Relaxed surfaces of VScMgO4 (P4122)

Miller indices refer to the conventional cell with roughly a = 6.1 Å, c = 8.5 Å. A slab's termination, or an adsorbate's site, needn't be the most stable one. Unless it was free, the lattice is the bulk crystal's, which may come from another functional.

A (110) slab (16 Mg, 64 O, 16 Sc and 16 V atoms, net moment 32 μB), relaxed in RPBE:
112
Lattice="12.2498 0 0 0.247 12.2473 0 0 0 23.7859" pbc="T T F"
O 4.19 3.88 8.404
Mg 5.922 5.24 8.399
O 10.438 10.004 8.404
Mg 12.171 11.363 8.399
O 0.662 0.863 8.533
O 3.919 0.955 8.492
O 6.91 6.986 8.533
O 10.168 7.079 8.492
O 10.012 0.918 8.627
Sc 2.331 2.224 8.615
O 10.137 3.617 8.637
O 7.138 3.678 8.593
O 4.011 7.042 8.627
Sc 8.579 8.348 8.615
O 4.136 9.741 8.637
O 1.136 9.802 8.593
Sc 5.478 2.222 8.676
Sc 11.726 8.346 8.676
O 0.774 3.538 8.78
O 7.023 9.662 8.78
O 7.123 1 8.893
V 8.654 2.3 8.886
V 11.436 2.304 8.861
O 1.122 7.123 8.893
V 2.652 8.424 8.886
V 5.435 8.428 8.861
Mg 3.571 5.35 9.614
Mg 10.158 5.396 9.573
Mg 4.157 11.52 9.573
Mg 9.82 11.473 9.614
O 2.247 2.199 10.649
O 5.599 5.327 10.575
O 8.495 8.322 10.649
O 11.848 11.45 10.575
V 0.778 0.685 10.679
O 5.58 2.388 10.725
V 7.101 3.891 10.677
V 7.026 6.809 10.679
O 11.828 8.511 10.725
V 1.1 10.014 10.677
O 11.626 2.189 10.783
O 8.44 2.372 10.822
Sc 0.796 3.799 10.837
O 8.483 5.393 10.771
O 5.624 8.313 10.783
O 2.438 8.495 10.822
Sc 7.044 9.922 10.837
O 2.481 11.517 10.771
Sc 6.927 0.792 10.929
Sc 0.926 6.916 10.929
O 2.258 5.296 11.043
O 11.696 5.402 10.991
O 8.507 11.42 11.043
O 5.695 11.526 10.991
Mg 3.891 2.251 11.775
Mg 10.139 8.375 11.775
Mg 10.044 2.279 12.011
Mg 4.043 8.403 12.011
O 7.032 3.973 12.743
O 1.031 10.096 12.743
O 0.735 0.662 12.795
O 6.983 6.786 12.795
Sc 5.44 5.337 12.857
Sc 8.559 5.405 12.948
Sc 2.558 11.528 12.948
Sc 11.688 11.461 12.857
O 3.949 0.668 13.003
O 0.809 3.875 13.015
O 3.83 3.857 12.964
O 10.197 6.792 13.003
O 7.057 9.999 13.015
O 10.079 9.981 12.964
O 9.874 0.593 13.061
O 10.13 3.922 13.137
V 2.339 5.226 13.109
V 11.673 5.36 13.107
O 3.872 6.717 13.061
O 4.128 10.045 13.137
V 8.587 11.35 13.109
V 5.671 11.484 13.107
O 6.935 0.633 13.211
O 0.934 6.756 13.211
Mg 0.772 2.2 14.213
Mg 6.953 2.661 14.172
Mg 7.021 8.324 14.213
Mg 0.951 8.785 14.172
V 3.838 0.86 14.925
V 3.898 3.642 14.899
O 5.229 5.146 14.893
V 10.086 6.984 14.925
V 10.146 9.765 14.899
O 11.477 11.269 14.893
O 8.82 5.421 15.006
O 2.819 11.545 15.006
Sc 10.041 0.692 15.11
O 2.551 2.185 15.149
Sc 4.04 6.816 15.11
O 8.799 8.309 15.149
O 5.252 2.256 15.159
Sc 10.103 3.838 15.171
O 2.551 5.185 15.192
O 11.501 8.379 15.159
Sc 4.101 9.962 15.171
O 8.799 11.309 15.192
O 11.339 2.224 15.294
O 11.497 5.48 15.253
O 5.338 8.348 15.294
O 5.496 11.603 15.253
Mg 7.015 0.308 15.387
O 8.409 2.013 15.381
Mg 1.014 6.432 15.387
O 2.408 8.137 15.381
